Relaxed point defects in YScCu5Al3Be2 (C2)

Each is one defect in a periodic cell, named by the atoms that it adds and removes. Nearby atoms may have rearranged, and its site needn't be the most stable one. Unless it was free, the lattice is the bulk crystal's, which may come from another functional.

One Y vacancy (Al12Be8Cu20Sc4Y3), relaxed in r2SCAN:
47
Lattice="-2.262 7.9751 4.3617 2.262 7.9751 -4.3617 -9.8575 0 -0.0207" pbc="T T T"
Al -5.112 7.994 -4.298
Cu -5.246 5.964 -2.898
Cu -0.143 6.008 -2.852
Cu -0.215 9.942 -2.924
Cu -5.145 9.983 -2.872
Al -8.66 8.005 -2.255
Al -3.798 3.989 -2.168
Cu -3.774 7.956 -2.21
Be -1.37 7.989 -2.224
Cu -8.73 11.947 -2.157
Be -1.258 11.938 -2.168
Be -6.308 11.989 -2.169
Be -6.114 7.963 -2.046
Cu -7.304 9.959 -1.632
Cu -2.472 9.977 -1.6
Cu -7.438 5.986 -1.54
Cu -2.335 5.953 -1.47
Al -7.581 3.949 -0.058
Al -2.518 8.017 -0.062
Sc -4.929 2.001 -0.01
Al -2.277 3.949 0.037
Y -4.929 5.991 -0.01
Sc 0 6.109 0
Al -7.34 8.017 0.042
Sc -4.929 9.98 -0.01
Y 0 9.96 0
Al -7.436 11.921 -0.046
Al -2.422 11.921 0.025
Sc 0 13.83 0
Y -4.929 13.964 -0.01
Cu -7.523 5.953 1.449
Cu -2.42 5.986 1.519
Cu -7.385 9.977 1.579
Cu -2.554 9.959 1.612
Be -3.744 7.963 2.026
Al -6.059 3.989 2.148
Be -8.6 11.938 2.147
Cu -1.128 11.947 2.136
Be -3.55 11.989 2.149
Be -8.488 7.989 2.204
Cu -6.084 7.956 2.189
Al -1.198 8.005 2.235
Cu -9.715 6.008 2.831
Cu -4.611 5.964 2.877
Cu -9.642 9.942 2.903
Cu -4.713 9.983 2.851
Al -4.746 7.994 4.278

One Sc vacancy (Al12Be8Cu20Sc3Y4), relaxed in r2SCAN:
47
Lattice="-2.262 7.9751 4.3617 2.262 7.9751 -4.3617 -9.8575 0 -0.0207" pbc="T T T"
Al -5.082 7.962 -4.318
Cu -5.233 5.966 -2.877
Cu -0.294 9.955 -2.894
Cu -0.177 5.988 -2.778
Cu -5.111 9.988 -2.835
Be -1.457 7.998 -2.305
Al -3.804 4.007 -2.177
Cu -3.811 7.947 -2.181
Al 1.108 7.972 -2.17
Cu -8.738 11.931 -2.168
Be -6.297 11.935 -2.182
Be -6.205 7.967 -2.149
Be -1.259 11.98 -2.148
Cu -7.453 5.998 -1.543
Cu -2.309 5.962 -1.462
Cu -7.307 9.945 -1.48
Cu -2.489 9.98 -1.547
Al -7.479 4.011 -0.065
Al -2.52 7.971 -0.07
Al -7.444 11.991 -0.056
Sc -4.929 1.982 -0.01
Y 0 1.971 0
Al -2.378 4.011 0.045
Y -4.929 5.988 -0.01
Al -7.338 7.971 0.049
Sc -4.929 9.993 -0.01
Y 0 10.031 0
Al -2.413 11.991 0.035
Y -4.929 13.962 -0.01
Sc 0 13.977 0
Cu -7.549 5.962 1.441
Cu -2.405 5.998 1.522
Cu -2.55 9.945 1.459
Cu -7.369 9.98 1.526
Al -10.965 7.972 2.15
Be -3.653 7.967 2.129
Cu -1.119 11.931 2.147
Be -8.598 11.98 2.128
Al -6.053 4.007 2.156
Cu -6.046 7.947 2.16
Be -3.56 11.935 2.161
Be -8.401 7.998 2.285
Cu -9.68 5.988 2.757
Cu -4.747 9.988 2.815
Cu -4.624 5.966 2.856
Cu -9.564 9.955 2.873
Al -4.775 7.962 4.297

One Cu vacancy (Al12Be8Cu19Sc4Y4), relaxed in r2SCAN:
47
Lattice="-2.262 7.9751 4.3617 2.262 7.9751 -4.3617 -9.8575 0 -0.0207" pbc="T T T"
Al -5.09 7.975 -4.313
Cu -5.222 5.932 -2.918
Cu -0.318 9.947 -2.895
Cu -5.068 9.981 -2.856
Cu -0.172 5.99 -2.826
Be -6.181 7.939 -2.151
Al -8.727 7.989 -2.196
Cu -3.816 7.952 -2.183
Be -1.42 7.979 -2.245
Cu -8.726 11.961 -2.197
Al -3.82 11.977 -2.179
Be -1.253 3.986 -2.124
Be -1.253 11.951 -2.134
Cu -7.429 5.985 -1.566
Cu -2.506 9.986 -1.555
Cu -2.37 5.965 -1.478
Al -7.467 3.992 -0.062
Al -2.527 7.998 -0.06
Y -9.82 9.976 -0.051
Sc -4.982 9.971 -0.056
Al -7.422 11.901 -0.108
Sc -4.928 2.001 -0.015
Sc -9.853 5.992 -0.018
Y -4.941 5.999 -0.019
Al -7.323 8.028 0.005
Sc -9.851 13.957 -0.012
Y -4.933 13.963 -0.013
Y -9.848 2.011 0.072
Al -2.402 3.987 0.054
Al -2.406 11.954 0.051
Cu -7.483 5.993 1.448
Cu -2.453 6.011 1.525
Cu -2.564 9.954 1.494
Cu -7.363 9.977 1.551
Be -8.588 4.027 2.1
Be -3.677 7.988 2.122
Be -8.596 11.951 2.098
Be -8.454 7.982 2.202
Cu -6.063 7.963 2.168
Al -1.139 7.995 2.184
Cu -1.131 11.93 2.18
Al -6.053 11.96 2.153
Cu -9.691 5.994 2.806
Cu -4.748 9.983 2.819
Cu -4.626 5.963 2.879
Cu -9.566 9.95 2.872
Al -4.777 7.983 4.302

One Be vacancy (Al12Be7Cu20Sc4Y4), relaxed in r2SCAN:
47
Lattice="-2.262 7.9751 4.3617 2.262 7.9751 -4.3617 -9.8575 0 -0.0207" pbc="T T T"
Al -5.148 7.973 -4.259
Cu -5.23 5.952 -2.886
Cu -0.283 9.944 -2.889
Cu -0.155 5.998 -2.822
Cu -5.08 9.989 -2.818
Al -3.797 3.993 -2.186
Al -8.671 7.98 -2.227
Cu -3.768 7.951 -2.236
Be -1.383 7.973 -2.223
Cu 1.127 11.955 -2.18
Be -1.265 3.999 -2.139
Be -1.253 11.953 -2.125
Cu -7.453 5.963 -1.552
Cu -2.375 5.969 -1.484
Cu -7.294 9.957 -1.492
Cu -2.501 9.979 -1.548
Al -7.446 3.984 -0.064
Al -2.537 7.984 -0.065
Al -7.451 11.965 -0.068
Sc -4.926 1.993 -0.003
Y -0.008 2.063 -0.02
Y -4.924 5.954 -0.01
Sc -0.006 5.987 -0.001
Al -7.325 7.982 0.009
Y -9.855 9.968 -0.023
Sc -4.914 10.067 0.02
Sc -0.009 13.874 -0.031
Y -4.936 13.975 -0.008
Al -2.413 3.994 0.052
Al -2.406 11.968 0.052
Cu -7.49 5.969 1.454
Cu -2.441 6.003 1.526
Cu -2.564 9.944 1.472
Cu -7.362 9.977 1.531
Be -8.59 3.984 2.122
Cu -6.052 7.95 2.138
Be -3.691 7.98 2.096
Be -8.604 11.96 2.112
Al -6.053 4.009 2.178
Be -8.46 7.972 2.224
Al -1.149 7.984 2.207
Cu -1.14 11.913 2.183
Cu -9.688 5.995 2.803
Cu -4.76 9.979 2.823
Cu -4.63 5.967 2.871
Cu -9.557 9.94 2.878
Al -4.777 7.976 4.296

One Al vacancy (Al11Be8Cu20Sc4Y4), relaxed in r2SCAN:
47
Lattice="-2.262 7.9751 4.3617 2.262 7.9751 -4.3617 -9.8575 0 -0.0207" pbc="T T T"
Al -5.091 7.971 -4.375
Cu -5.233 5.973 -2.911
Cu -5.102 9.972 -2.857
Cu -0.275 9.959 -2.863
Cu -0.165 5.988 -2.822
Al -3.798 3.996 -2.191
Be -6.197 7.98 -2.178
Cu -3.798 7.952 -2.191
Be -1.399 7.98 -2.204
Al 1.131 7.98 -2.181
Be -1.255 3.997 -2.121
Be -1.249 11.966 -2.121
Cu -7.43 5.988 -1.56
Cu -2.363 5.973 -1.472
Cu -7.32 9.959 -1.519
Cu -2.494 9.972 -1.525
Al -7.454 3.999 -0.069
Al -7.458 11.968 -0.077
Sc -4.918 2.023 0.013
Y 0.009 1.99 -0.04
Sc 0.004 5.925 -0.02
Y -4.926 5.979 -0.021
Al -7.334 7.982 0.036
Al -2.504 7.971 -0.008
Y -9.866 9.965 0.019
Sc -4.94 9.998 -0.034
Al -2.403 11.974 0.048
Sc -9.862 13.9 -0.001
Y -4.931 13.954 0
Al -2.399 3.993 0.056
Cu -2.592 9.948 1.448
Cu -7.511 5.978 1.464
Cu -7.362 9.971 1.534
Cu -2.393 6.052 1.562
Be -8.608 3.991 2.101
Be -3.697 7.979 2.09
Be -8.602 11.972 2.1
Al -6.06 4.002 2.17
Cu -1.131 4.002 2.181
Cu -6.06 7.946 2.17
Cu -1.131 11.907 2.181
Be -8.423 7.979 2.251
Cu -9.726 6.052 2.779
Cu -4.758 9.971 2.807
Cu -4.609 5.978 2.877
Cu -9.527 9.948 2.892
Al -4.786 7.982 4.305
